Relaxed point defects in Zn2SiO5 (Imm2)

Each is one defect in a periodic cell, named by the atoms that it adds and removes. Nearby atoms may have rearranged, and its site needn't be the most stable one. Unless it was free, the lattice is the bulk crystal's, which may come from another functional.

One O vacancy (O49Si10Zn20, charge -4, atomic moments summing to 1.8 μB), loosely relaxed in r2SCAN:
79
Lattice="-3.843 -5.5627 -7.6175 -3.843 5.5627 -7.6175 7.686 0 -10.1567" pbc="T T T"
O -0.047 -0.001 -23.346
Zn 1.824 -1.594 -20.378
O -2.653 0 -20.417
Zn 1.824 1.593 -20.378
O -3.845 0.001 -19.576
O 1.354 -2.2 -18.487
O 1.354 2.2 -18.487
O -1.332 -2.215 -18.406
O -0.007 -0.001 -18.363
O -1.332 2.214 -18.406
Zn 2.178 -3.799 -17.787
Si 0.023 -1.541 -17.845
Si 0.023 1.54 -17.845
Zn 2.178 3.798 -17.787
O 0.029 -1.606 -16.222
O 0.029 1.604 -16.222
O 2.575 -3.309 -15.946
O 2.574 3.308 -15.946
O -2.628 -0.001 -15.476
O -5.001 -0.001 -15.394
Zn -1.681 -1.74 -15.261
O 2.495 0 -15.319
Zn -1.681 1.738 -15.26
Si 3.87 -4.012 -15.234
Zn 1.722 -1.757 -15.204
Zn 1.722 1.757 -15.203
Si 3.869 4.011 -15.235
O -3.791 0 -14.58
O 3.613 0.001 -14.44
O 3.76 -3.792 -13.647
O 3.76 3.791 -13.647
O 1.257 -2.266 -13.393
O -1.36 -2.178 -13.391
O -1.36 2.178 -13.391
O 1.257 2.265 -13.392
O -0.002 0 -13.148
Si -0.025 -1.558 -12.694
Si -0.025 1.558 -12.694
Zn -2.111 -3.801 -12.64
Zn 2.126 -3.813 -12.641
Zn -2.111 3.8 -12.64
Zn 2.127 3.812 -12.64
O -0.024 -1.826 -11.117
O -0.024 1.824 -11.116
O -5.505 0 -10.992
O -5.152 -3.362 -10.787
O -2.462 -3.353 -10.784
O 2.388 -0.001 -10.829
O -5.152 3.362 -10.787
O -2.462 3.352 -10.784
O -2.614 0 -10.281
O 5.242 0 -10.257
Si -3.804 -4.021 -10.188
Zn 1.761 -1.604 -10.176
Zn 1.761 1.602 -10.176
Si -3.804 4.02 -10.188
Zn -1.767 -1.588 -10.119
Zn -1.767 1.587 -10.118
O 4.124 0 -9.383
O -3.781 -3.955 -8.564
O -3.78 3.952 -8.565
O -1.244 -2.269 -8.279
O 1.399 -2.189 -8.307
O 1.4 2.187 -8.307
O -1.242 2.269 -8.279
O 0.055 -0.001 -8.117
Si 0.053 -1.552 -7.64
Si 0.054 1.55 -7.64
Zn -2.097 -3.815 -7.546
Zn -2.097 3.814 -7.546
O 0.083 -1.715 -6.033
O 0.083 1.712 -6.033
O -2.466 -3.358 -5.692
O -2.33 0 -5.694
O -2.466 3.357 -5.693
O 2.667 0 -5.212
Zn -1.741 -1.62 -5.033
Zn -1.741 1.619 -5.032
O 0.05 -0.001 -3.091

One O vacancy (O49Si10Zn20, charge +1, atomic moments summing to 0.5 μB), loosely relaxed in r2SCAN:
79
Lattice="-3.843 -5.5627 -7.6175 -3.843 5.5627 -7.6175 7.686 0 -10.1567" pbc="T T T"
O 0.25 0.154 -23.446
O 0.019 -1.47 -21.289
O 0.007 1.65 -21.206
O -2.683 0.026 -20.508
Zn 1.708 -1.722 -20.313
Zn 1.729 1.662 -20.194
O -3.879 -0.022 -19.672
O -1.32 -2.198 -18.45
O 1.351 -2.19 -18.448
O -1.326 2.243 -18.412
O 1.349 2.252 -18.382
O 0.015 0.03 -18.348
Zn 2.166 -3.79 -17.756
Si 0.011 -1.514 -17.827
Si 0.005 1.559 -17.788
Zn 2.122 3.922 -17.787
O 0.017 -1.616 -16.206
O 0.011 1.631 -16.171
O 2.735 -3.138 -15.965
O 2.508 3.568 -15.892
O -4.996 -0.13 -15.481
O 4.99 -0.054 -15.453
O -2.64 -0.057 -15.429
O 2.64 0.121 -15.423
Si 3.898 4.152 -15.289
Si 3.899 -3.928 -15.191
Zn -1.696 -1.794 -15.245
Zn 1.713 -1.603 -15.216
Zn -1.7 1.67 -15.207
Zn 1.733 1.884 -15.248
O -3.821 -0.046 -14.599
O 3.819 0.067 -14.581
O -1.34 -2.219 -13.36
O 1.328 -2.218 -13.392
O -1.329 2.212 -13.367
O 1.343 2.265 -13.369
O 0.022 0.005 -13.311
Si 0 -1.525 -12.757
Si 0.021 1.541 -12.763
Zn -2.14 -3.859 -12.713
Zn -2.169 3.827 -12.716
Zn 2.148 3.892 -12.69
Zn 2.093 -3.823 -12.629
O 0.002 -1.607 -11.132
O 0.02 1.588 -11.141
O -2.515 -3.412 -10.816
O -5.183 3.256 -10.841
O -2.511 3.332 -10.843
O -2.654 -0.016 -10.376
Si -3.901 -4.076 -10.278
O -5.009 -0.017 -10.349
O 2.667 -0.004 -10.316
O 5.028 0.08 -10.305
Zn -1.73 -1.731 -10.21
Zn -1.69 1.7 -10.189
Zn 1.723 1.725 -10.174
Si -3.858 3.999 -10.249
Zn 1.691 -1.706 -10.102
O -3.819 -0.014 -9.502
O 3.84 0.033 -9.452
O -3.872 -4.045 -8.647
O -3.856 3.974 -8.626
O -1.44 -2.266 -8.287
O 1.234 -2.323 -8.282
O -1.347 2.141 -8.306
O 1.323 2.148 -8.293
O -0.04 -0.083 -8.186
Zn -2.029 -4.039 -8.08
Si -0.079 -1.616 -7.655
Si -0.012 1.465 -7.675
Zn -2.167 3.74 -7.64
O -0.02 1.554 -6.054
O -0.107 -1.733 -6.033
O -2.528 3.348 -5.759
O 2.634 -0.02 -5.308
Zn -1.746 1.683 -5.115
Zn -1.793 -1.778 -5.033
O -1.368 2.214 -3.257
O -0.078 -0.042 -3.218

One O vacancy (O49Si10Zn20, charge -1, atomic moments summing to 0.9 μB), relaxed in r2SCAN:
79
Lattice="-3.843 -5.5627 -7.6175 -3.843 5.5627 -7.6175 7.686 0 -10.1567" pbc="T T T"
O 0.02 0 -23.435
O 0.018 -1.636 -21.276
O 0.018 1.634 -21.275
O -2.634 -0.001 -20.488
Zn 1.844 -1.605 -20.334
Zn 1.844 1.604 -20.334
O -3.823 0.001 -19.639
O 1.37 -2.2 -18.471
O 1.37 2.199 -18.471
O -1.304 -2.236 -18.439
O -0.006 -0.001 -18.384
O -1.304 2.235 -18.439
Zn 2.153 -3.83 -17.78
Si 0.032 -1.536 -17.844
Si 0.033 1.534 -17.844
Zn 2.153 3.83 -17.781
O 0.031 -1.596 -16.219
O 0.031 1.594 -16.218
O 2.522 -3.349 -15.901
O 2.521 3.348 -15.902
O -4.998 0 -15.418
O -2.629 0 -15.449
O 2.676 -0.001 -15.4
Si 3.863 -4.028 -15.272
Si 3.863 4.027 -15.272
Zn -1.682 -1.724 -15.242
Zn 1.721 -1.723 -15.212
Zn -1.682 1.723 -15.242
Zn 1.721 1.722 -15.212
O -3.807 0.001 -14.577
O 3.862 0 -14.542
O -1.327 -2.221 -13.378
O -1.327 2.22 -13.377
O 1.331 2.213 -13.35
O 1.331 -2.215 -13.35
O -0.006 -0.001 -13.279
Zn -2.125 -3.841 -12.672
Zn 2.17 -3.837 -12.685
Si -0.008 -1.535 -12.726
Si -0.008 1.533 -12.726
Zn -2.125 3.84 -12.672
Zn 2.17 3.835 -12.685
O -0.019 -1.614 -11.112
O -0.019 1.612 -11.112
O -5.168 -3.356 -10.799
O -2.488 -3.339 -10.814
O -2.488 3.338 -10.814
O -5.169 3.355 -10.799
O -5.03 -0.001 -10.681
O 2.666 0 -10.365
O 5.04 0 -10.342
Si -3.821 -4.033 -10.206
Zn 1.689 -1.717 -10.153
Zn 1.689 1.715 -10.152
Si -3.822 4.032 -10.206
Zn -1.827 -1.613 -10.147
Zn -1.828 1.612 -10.146
O -2.738 0 -10.013
O 3.845 0 -9.499
O -3.82 -3.992 -8.583
O -3.82 3.99 -8.583
O -1.293 -2.245 -8.3
O 1.368 -2.205 -8.278
O -1.293 2.245 -8.299
O 1.367 2.205 -8.278
O 0.03 -0.001 -8.214
Si 0.015 -1.536 -7.675
Si 0.015 1.534 -7.675
Zn -2.112 -3.841 -7.606
Zn -2.112 3.841 -7.606
O 0.016 -1.593 -6.049
O 0.016 1.591 -6.049
O -2.506 -3.327 -5.754
O -2.506 3.326 -5.754
O 2.681 -0.001 -5.266
O -2.642 0 -5.239
Zn -1.68 -1.725 -5.046
Zn -1.68 1.724 -5.046
O 0.031 -0.001 -3.153

One O vacancy (O49Si10Zn20, charge -5, atomic moments summing to 0.9 μB), loosely relaxed in r2SCAN:
79
Lattice="-3.843 -5.5627 -7.6175 -3.843 5.5627 -7.6175 7.686 0 -10.1567" pbc="T T T"
O -0.094 -0.001 -23.283
O 2.122 0 -21.141
Zn 1.822 -1.604 -20.37
Zn 1.822 1.605 -20.37
O -2.437 -0.001 -20.315
O -3.564 -0.001 -19.451
O 1.38 -2.177 -18.458
O 1.379 2.177 -18.458
O -1.297 -2.264 -18.399
O -1.298 2.262 -18.398
O -0.018 -0.001 -18.315
Zn 2.216 -3.789 -17.805
Si 0.025 -1.55 -17.824
Si 0.025 1.549 -17.824
Zn 2.216 3.789 -17.805
O 0.019 -1.624 -16.203
O 0.019 1.623 -16.203
O 2.576 -3.303 -15.951
O 2.576 3.302 -15.951
O -2.615 -0.001 -15.453
O -4.991 0 -15.397
O 2.471 0 -15.338
Si 3.865 -4.002 -15.221
Zn -1.693 -1.765 -15.228
Zn 1.711 -1.768 -15.19
Zn -1.693 1.764 -15.227
Zn 1.711 1.767 -15.19
Si 3.865 4.001 -15.222
O -3.785 0 -14.572
O 3.535 -0.002 -14.392
O 3.78 -3.706 -13.647
O 3.781 3.704 -13.647
O 1.24 -2.264 -13.384
O -1.391 -2.173 -13.358
O -1.39 2.173 -13.357
O 1.24 2.263 -13.384
O 0.002 0 -13.183
Zn -2.07 -3.931 -12.696
Si -0.049 -1.553 -12.695
Si -0.048 1.553 -12.695
Zn -2.07 3.931 -12.696
Zn 2.147 -3.78 -12.621
Zn 2.148 3.779 -12.622
O -0.019 -1.755 -11.108
O -0.019 1.753 -11.107
O -5.153 -3.361 -10.777
O -2.463 -3.35 -10.837
O 2.458 -0.001 -10.784
O -2.464 3.348 -10.838
O -5.155 3.362 -10.777
O -2.66 0 -10.253
O 5.297 0 -10.272
Si -3.787 -4.017 -10.214
Zn -1.793 -1.588 -10.156
Zn 1.751 -1.581 -10.155
Zn -1.792 1.587 -10.155
Zn 1.753 1.579 -10.155
Si -3.787 4.016 -10.215
O 4.201 0 -9.37
O -3.753 -3.945 -8.587
O -3.752 3.943 -8.588
O -1.273 -2.258 -8.319
O 1.361 -2.197 -8.319
O 1.363 2.194 -8.319
O -1.271 2.259 -8.32
O 0.017 -0.001 -8.041
Zn -2.077 -3.809 -7.557
Si 0.021 -1.57 -7.628
Si 0.022 1.568 -7.629
Zn -2.076 3.809 -7.558
O 0.01 -1.855 -6.046
O 0.011 1.854 -6.047
O -2.476 -3.379 -5.71
O 2.407 0 -5.677
O -2.475 3.378 -5.711
O -2.365 0 -5.605
Zn -1.731 -1.643 -5.041
Zn -1.731 1.643 -5.041
O 0.043 -0.001 -3.096

One interstitial Zn atom (O50Si10Zn21, charge +2), loosely relaxed in r2SCAN:
81
Lattice="-3.843 -5.5627 -7.6175 -3.843 5.5627 -7.6175 7.686 0 -10.1567" pbc="T T T"
O 0.059 0.001 -23.372
O 0.099 -1.616 -21.245
O 0.098 1.617 -21.246
O -2.478 0.002 -21.013
Zn 1.801 -1.707 -20.256
Zn 1.8 1.707 -20.256
O -3.774 0.004 -20.003
O -1.326 -2.184 -18.438
O 1.346 -2.238 -18.414
O 0.055 0 -18.372
O -1.324 2.188 -18.439
O 1.348 2.238 -18.413
Zn 2.188 -3.801 -17.77
Si 0.018 -1.524 -17.806
Si 0.018 1.525 -17.807
Zn 2.19 3.802 -17.769
O 0.009 -1.61 -16.191
O 0.009 1.609 -16.191
O 2.389 -3.559 -15.748
O 2.388 3.558 -15.747
O 2.668 0.001 -15.456
O -5.04 0 -15.356
O -2.681 0.001 -15.447
O 5.024 0 -15.406
Si 3.906 -4.004 -15.236
Zn -1.727 -1.7 -15.228
Zn 1.704 -1.7 -15.212
Zn -1.727 1.701 -15.227
Zn 1.703 1.7 -15.21
Si 3.904 4.005 -15.235
O 3.841 0.002 -14.57
O -3.833 0.002 -14.544
O -1.31 -2.21 -13.382
O 1.355 -2.234 -13.369
O -1.307 2.214 -13.382
O 1.359 2.236 -13.366
O 0.054 0.001 -13.334
Si 0.021 -1.524 -12.764
Si 0.023 1.527 -12.764
Zn -2.159 -3.789 -12.697
Zn 2.228 -3.801 -12.68
Zn -2.158 3.791 -12.696
Zn 2.229 3.805 -12.679
O 0.016 -1.582 -11.147
O 0.018 1.582 -11.146
O -2.462 -3.371 -10.811
O -5.137 -3.326 -10.83
O -5.136 3.325 -10.829
O -2.461 3.371 -10.81
O -2.626 0.001 -10.351
O -4.973 0 -10.298
O 2.66 0 -10.29
Si -3.816 -4.041 -10.219
Zn -1.685 -1.708 -10.162
Zn -1.684 1.708 -10.161
Si -3.815 4.041 -10.219
Zn 1.662 -1.773 -10.144
Zn 1.663 1.774 -10.144
O 5.073 0 -9.733
O -3.776 0.002 -9.461
O 3.575 -0.003 -9.239
O -3.843 -4 -8.587
O -3.842 4 -8.587
O -1.301 -2.221 -8.309
O 1.37 -2.202 -8.271
O -1.299 2.223 -8.309
O 1.371 2.202 -8.27
O 0.019 -0.001 -8.242
Si 0.018 -1.524 -7.677
Zn 5.356 0 -7.734
Si 0.018 1.523 -7.677
Zn -2.099 -3.828 -7.641
Zn -2.099 3.829 -7.639
O 0.008 -1.583 -6.054
O 0.007 1.582 -6.054
O -2.605 -3.226 -5.823
O -2.608 3.225 -5.822
O 2.692 0.001 -5.4
Zn -1.678 -1.691 -5.059
Zn -1.679 1.69 -5.06
O 0.001 0 -3.172

One interstitial Zn atom (O50Si10Zn21, charge -2), loosely relaxed in r2SCAN:
81
Lattice="-3.843 -5.5627 -7.6175 -3.843 5.5627 -7.6175 7.686 0 -10.1567" pbc="T T T"
O 0.027 -0.021 -23.399
O -2.269 -0.014 -21.809
O 0.027 -1.681 -21.23
O 0.028 1.636 -21.229
O -2.407 -0.031 -20.304
Zn 1.691 -1.732 -20.232
Zn 1.689 1.699 -20.232
O 1.351 -2.228 -18.368
O 1.337 2.195 -18.369
O -1.312 -2.29 -18.325
O 0.008 -0.022 -18.288
O -1.328 2.237 -18.321
Zn 2.083 -3.884 -17.674
Si 0.002 -1.562 -17.745
Si -0.007 1.518 -17.747
Zn 2.074 3.852 -17.679
O 0.018 -1.602 -16.126
O 0.009 1.563 -16.129
O 2.567 -3.283 -15.87
O 2.563 3.246 -15.876
O -5.054 -0.019 -15.457
O -2.677 -0.02 -15.44
O 2.678 -0.022 -15.38
O 5.038 -0.02 -15.392
Si 3.832 -4.054 -15.222
Zn -1.741 -1.787 -15.238
Zn -1.751 1.752 -15.239
Si 3.829 4.011 -15.224
Zn 1.709 -1.724 -15.126
Zn 1.707 1.678 -15.143
O -3.861 -0.019 -14.595
O 3.862 -0.016 -14.526
O -1.373 -2.248 -13.382
O -1.37 2.212 -13.384
O 1.274 -2.28 -13.333
O 1.277 2.222 -13.345
O -0.112 -0.022 -13.248
Zn -2.134 -3.932 -12.746
Si -0.044 -1.561 -12.7
Si -0.043 1.518 -12.703
Zn -2.128 3.9 -12.743
Zn 2.167 -3.814 -12.562
Zn 2.164 3.751 -12.565
O 2.077 -0.031 -11.296
O -0.112 -1.771 -11.11
O -0.095 1.729 -11.113
O -2.562 -3.415 -10.855
O -2.561 3.377 -10.853
O -5.216 -3.341 -10.801
O -5.218 3.306 -10.801
O -5.046 -0.015 -10.272
O -2.688 -0.012 -10.269
Si -3.894 -4.057 -10.202
Zn -1.761 -1.773 -10.165
Zn 1.832 -1.493 -10.215
Zn 1.862 1.439 -10.213
Zn -1.742 1.743 -10.168
Si -3.895 4.019 -10.203
O 5.052 -0.012 -9.785
O -3.86 -0.007 -9.41
O 3.72 0.011 -9.101
O -3.898 -3.998 -8.576
O -3.901 3.96 -8.577
O -1.36 -2.293 -8.313
O 1.332 -2.153 -8.328
O 1.348 2.112 -8.323
O -1.347 2.265 -8.317
O -0.153 -0.02 -8.18
Si -0.043 -1.565 -7.691
Si -0.033 1.528 -7.696
Zn -2.184 -3.876 -7.578
Zn -2.187 3.839 -7.578
Zn 3.63 -0.005 -7.204
O -0.071 -1.713 -6.076
O -0.072 1.677 -6.082
O 2.362 -0.016 -5.815
O -2.499 -3.407 -5.712
O -2.502 3.363 -5.713
Zn -1.726 -1.765 -5.061
Zn -1.722 1.723 -5.061
O -0.114 -0.018 -3.136

One interstitial Zn atom (O50Si10Zn21, charge -4, atomic moments summing to 1.8 μB), loosely relaxed in r2SCAN:
81
Lattice="-3.843 -5.5627 -7.6175 -3.843 5.5627 -7.6175 7.686 0 -10.1567" pbc="T T T"
O -0.048 -0.034 -23.416
O -0.044 1.731 -21.369
Zn 1.847 -1.622 -20.291
Zn 1.747 1.605 -20.336
O -2.463 -0.065 -20.015
O -2.795 -0.079 -18.55
O -1.217 2.304 -18.485
O 1.472 -2.138 -18.394
O 0.01 -0.023 -18.354
O 1.4 2.141 -18.448
Zn -4.675 -0.081 -18.208
Zn 2.169 -3.938 -17.867
Si 0.072 -1.562 -17.829
Si 0.042 1.518 -17.841
Zn 2.024 3.929 -17.841
O -5.475 -0.181 -16.513
O -0.04 -1.601 -16.2
O 0.009 1.587 -16.216
O 2.55 -3.342 -15.998
O 2.518 3.305 -15.987
O -2.766 0.099 -15.517
Si 3.875 -4.036 -15.358
O 2.632 -0.042 -15.406
O 5.011 -0.001 -15.408
Zn 1.694 -1.799 -15.271
Zn 1.725 1.718 -15.267
Si 3.857 3.976 -15.35
Zn -1.834 -1.573 -15.24
Zn -1.744 1.695 -15.233
O 3.83 -0.04 -14.555
O -3.735 0.608 -14.455
O 3.86 3.738 -13.752
O 1.256 -2.298 -13.416
O -1.411 -2.215 -13.407
O -1.295 2.242 -13.404
O 1.355 2.172 -13.384
O -0.02 -0.028 -13.24
Zn -2.173 -3.925 -12.769
Si -0.054 -1.593 -12.771
Si 0.004 1.535 -12.758
Zn -2.175 3.858 -12.752
Zn 2.172 -3.889 -12.682
Zn 2.237 3.791 -12.682
O -0.025 -1.731 -11.161
O -0.022 1.665 -11.146
O -2.5 -3.443 -10.864
O -5.363 -0.004 -10.876
O 2.701 3.171 -10.879
O -2.627 3.265 -10.901
O -5.14 -3.334 -10.804
O 5.23 0.019 -10.738
O -2.483 -0.094 -10.293
O 2.418 0.002 -10.252
Zn 1.681 -1.76 -10.154
Zn -1.781 1.697 -10.191
Si -3.945 3.959 -10.221
Si -3.831 -4.073 -10.148
Zn -1.733 -1.858 -10.125
Zn 1.668 1.762 -10.118
O -3.637 -0.125 -9.453
O 3.509 0 -9.332
O -3.732 -3.874 -8.567
O -3.927 3.699 -8.639
O -1.252 -2.337 -8.317
O 1.382 -2.183 -8.264
O -1.387 2.18 -8.34
O 1.255 2.291 -8.278
O -0.01 -0.006 -8.22
Zn -2.146 3.92 -7.791
Zn -1.665 -4.218 -7.657
Si 0.004 -1.552 -7.688
Si -0.062 1.536 -7.695
O -0.056 -1.59 -6.076
O -0.079 1.617 -6.081
O -2.455 -3.45 -5.865
O -2.497 3.355 -5.895
Zn -1.761 -1.804 -5.13
Zn -1.732 1.775 -5.023
O 2.431 -0.032 -4.825
O -1.437 -2.244 -3.268
O -0.124 -0.046 -3.07

One interstitial Zn atom (O50Si10Zn21, charge +1, atomic moments summing to 0.9 μB), loosely relaxed in r2SCAN:
81
Lattice="-3.843 -5.5627 -7.6175 -3.843 5.5627 -7.6175 7.686 0 -10.1567" pbc="T T T"
O 0.046 0 -23.353
O 0.107 -1.696 -21.256
O 0.106 1.697 -21.256
O -2.324 0 -21.169
Zn 1.783 -1.72 -20.282
Zn 1.783 1.721 -20.282
O -4.096 0.004 -19.403
O -1.33 -2.166 -18.488
O -1.33 2.167 -18.489
O 1.344 -2.248 -18.439
O 0.08 0 -18.388
O 1.345 2.249 -18.439
Zn 2.196 -3.791 -17.767
Si 0.016 -1.529 -17.844
Si 0.016 1.529 -17.844
Zn 2.196 3.792 -17.767
O 0.022 -1.62 -16.224
O 0.021 1.62 -16.224
O 2.485 -3.458 -15.82
O 2.486 3.457 -15.82
O 2.67 0 -15.458
O -5.006 0.001 -15.418
O -2.646 0.001 -15.449
Zn -1.695 -1.709 -15.251
Zn -1.695 1.71 -15.25
Si 3.934 -3.992 -15.234
Zn 1.715 -1.711 -15.211
Zn 1.715 1.712 -15.211
Si 3.934 3.992 -15.234
O -3.816 0.001 -14.575
O 3.85 0.002 -14.59
O -1.312 -2.211 -13.394
O 1.359 -2.237 -13.363
O 0.038 0 -13.351
O -1.31 2.213 -13.393
O 1.36 2.238 -13.363
Si 0.024 -1.527 -12.777
Si 0.025 1.528 -12.777
Zn 2.116 -3.941 -12.725
Zn -2.165 -3.77 -12.662
Zn -2.163 3.773 -12.663
Zn 2.117 3.941 -12.726
O 0.007 -1.567 -11.156
O 0.007 1.567 -11.156
O -5.162 -3.37 -10.815
O -2.505 -3.312 -10.794
O -2.504 3.314 -10.795
O -5.162 3.371 -10.816
O -2.638 0.001 -10.356
O -4.986 0.001 -10.292
O 2.649 0 -10.307
Si -3.821 -4.041 -10.206
Zn 1.671 -1.8 -10.192
Zn -1.679 -1.694 -10.154
Zn -1.679 1.696 -10.155
Zn 1.673 1.8 -10.192
Si -3.821 4.041 -10.206
O 5.08 0 -9.705
O -3.79 0.003 -9.461
O 3.544 -0.002 -9.246
O -3.835 -4.007 -8.577
O -3.834 4.006 -8.577
O -1.3 -2.215 -8.306
O 1.366 -2.211 -8.304
O -1.299 2.217 -8.307
O 1.366 2.211 -8.304
O 0.029 0 -8.235
Zn 5.394 0.001 -7.755
Si 0.028 -1.529 -7.681
Si 0.029 1.529 -7.682
Zn -2.086 -3.84 -7.647
Zn -2.086 3.841 -7.648
O 0.013 -1.603 -6.062
O 0.013 1.603 -6.062
O -2.507 -3.293 -5.807
O -2.506 3.295 -5.807
O -2.655 0.001 -5.285
Zn -1.68 -1.697 -5.065
Zn -1.68 1.698 -5.065
O 2.508 0.002 -4.997
O 0.046 0 -3.156

One interstitial Zn atom (O50Si10Zn21, charge -1, atomic moments summing to 0.9 μB), loosely relaxed in r2SCAN:
81
Lattice="-3.843 -5.5627 -7.6175 -3.843 5.5627 -7.6175 7.686 0 -10.1567" pbc="T T T"
O 0.033 -0.021 -23.419
O -2.299 -0.02 -21.895
O 0.024 -1.667 -21.238
O 0.023 1.625 -21.238
O -2.451 -0.024 -20.396
Zn 1.698 -1.735 -20.25
Zn 1.697 1.692 -20.253
O 1.311 -2.261 -18.396
O 1.303 2.214 -18.401
O -1.358 -2.239 -18.346
O 0.015 -0.023 -18.295
O -1.363 2.192 -18.341
Si -0.012 -1.562 -17.76
Si -0.016 1.515 -17.759
Zn 2.139 -3.86 -17.697
Zn 2.129 3.81 -17.703
O 0.001 -1.623 -16.14
O -0.002 1.581 -16.14
O 2.574 -3.28 -15.879
O 2.571 3.241 -15.882
O -5.039 -0.018 -15.44
O -2.673 -0.018 -15.435
O 2.645 -0.022 -15.374
O 5.004 -0.017 -15.359
Si 3.838 -4.057 -15.234
Zn -1.75 -1.763 -15.238
Zn 1.701 -1.735 -15.15
Zn -1.75 1.726 -15.234
Zn 1.702 1.689 -15.16
Si 3.835 4.016 -15.234
O -3.858 -0.019 -14.581
O 3.822 -0.018 -14.507
O -1.378 -2.252 -13.381
O -1.376 2.217 -13.378
O 1.289 -2.256 -13.322
O 1.289 2.207 -13.331
O -0.055 -0.021 -13.241
Zn -2.162 3.916 -12.753
Zn -2.163 -3.946 -12.749
Si -0.057 -1.569 -12.726
Si -0.056 1.528 -12.726
Zn 2.168 -3.834 -12.598
Zn 2.164 3.784 -12.605
O -0.081 -1.693 -11.118
O -0.079 1.655 -11.118
O -2.539 -3.4 -10.87
O -2.542 3.373 -10.872
O -5.203 -3.35 -10.792
O 2.367 -0.025 -10.787
O -5.207 3.314 -10.794
O -5.04 -0.02 -10.276
O -2.684 -0.011 -10.296
Si -3.868 -4.054 -10.21
Zn -1.763 -1.761 -10.165
Zn 1.696 -1.66 -10.164
Zn 1.699 1.61 -10.163
Zn -1.76 1.74 -10.166
Si -3.873 4.019 -10.21
O 5.141 -0.021 -9.775
O -3.851 -0.013 -9.426
O 3.83 -0.005 -9.178
O -3.863 -3.992 -8.586
O -3.866 3.955 -8.586
O -1.359 -2.288 -8.322
O 1.319 -2.174 -8.277
O 1.321 2.135 -8.278
O -1.355 2.26 -8.322
O -0.134 -0.017 -8.194
Si -0.062 -1.556 -7.671
Si -0.061 1.522 -7.671
Zn -2.167 -3.877 -7.568
Zn -2.17 3.843 -7.562
Zn 3.591 -0.015 -7.245
O -0.101 -1.688 -6.062
O -0.1 1.654 -6.063
O 2.32 -0.015 -5.877
O -2.493 -3.402 -5.709
O -2.495 3.361 -5.706
Zn -1.753 -1.754 -5.043
Zn -1.748 1.716 -5.038
O -0.074 -0.017 -3.145

One interstitial Zn atom (O50Si10Zn21, charge -3, atomic moments summing to 0.9 μB), loosely relaxed in r2SCAN:
81
Lattice="-3.843 -5.5627 -7.6175 -3.843 5.5627 -7.6175 7.686 0 -10.1567" pbc="T T T"
O -0.08 -0.037 -23.449
O -0.041 1.711 -21.379
Zn 1.748 1.575 -20.37
Zn 1.826 -1.612 -20.335
O -2.479 -0.055 -20.006
O -2.788 -0.06 -18.536
O 1.387 2.125 -18.476
O 1.431 -2.138 -18.435
O -0.011 -0.023 -18.352
Zn -4.658 -0.061 -18.162
Zn 2.17 -3.825 -17.836
Si 0.043 -1.559 -17.831
Si 0.024 1.516 -17.844
Zn 2.061 3.805 -17.804
O -5.468 -0.152 -16.467
O -0.033 -1.624 -16.205
O 0.013 1.607 -16.222
O 2.536 -3.332 -15.981
O 2.48 3.305 -15.955
O -2.716 0.064 -15.578
Si 3.869 -4.046 -15.367
O 2.632 -0.043 -15.422
O 5.005 -0.021 -15.435
Si 3.835 3.982 -15.345
Zn 1.686 -1.778 -15.243
Zn -1.822 -1.61 -15.233
Zn -5.401 1.328 -15.22
Zn -1.749 1.71 -15.216
Zn 1.709 1.694 -15.236
O 3.835 -0.047 -14.574
O -3.594 0.679 -14.481
O 3.842 3.769 -13.748
O 1.262 -2.288 -13.399
O -1.41 -2.224 -13.388
O 1.377 2.155 -13.359
O -1.272 2.266 -13.385
O -0.031 -0.027 -13.258
Si -0.056 -1.585 -12.764
Si 0.012 1.528 -12.751
Zn -2.188 -3.924 -12.747
Zn 2.17 -3.891 -12.687
Zn 2.211 3.802 -12.676
Zn -2.168 3.867 -12.73
O -0.012 -1.685 -11.146
O -0.001 1.612 -11.131
O 2.629 -3.237 -10.878
O -5.323 -0.012 -10.911
O 2.677 3.164 -10.874
O -2.643 3.252 -10.869
O -5.21 -3.357 -10.83
O -2.557 -3.418 -10.843
O 2.621 0.003 -10.387
O -2.486 -0.097 -10.26
O 4.995 0.002 -10.317
Si -3.969 3.973 -10.255
Si -3.891 -4.086 -10.186
Zn 1.698 -1.73 -10.167
Zn -1.767 1.682 -10.189
Zn -1.732 -1.86 -10.118
Zn 1.682 1.722 -10.126
O 3.8 0.019 -9.498
O -3.637 -0.109 -9.424
O -3.869 -3.996 -8.594
O -3.988 3.836 -8.648
O -1.221 -2.368 -8.32
O 1.423 -2.134 -8.274
O -1.367 2.217 -8.349
O 1.294 2.235 -8.282
O -0.04 -0.006 -8.234
Zn -2.17 3.93 -7.798
Si 0.02 -1.549 -7.696
Si -0.059 1.537 -7.7
O -0.041 -1.601 -6.084
O -0.081 1.624 -6.088
O -2.461 -3.465 -5.888
O -2.54 3.343 -5.914
Zn -1.758 -1.812 -5.156
Zn -1.753 1.758 -5.065
O 2.419 -0.023 -4.771
O -1.464 -2.244 -3.275
O -0.146 -0.048 -3.151
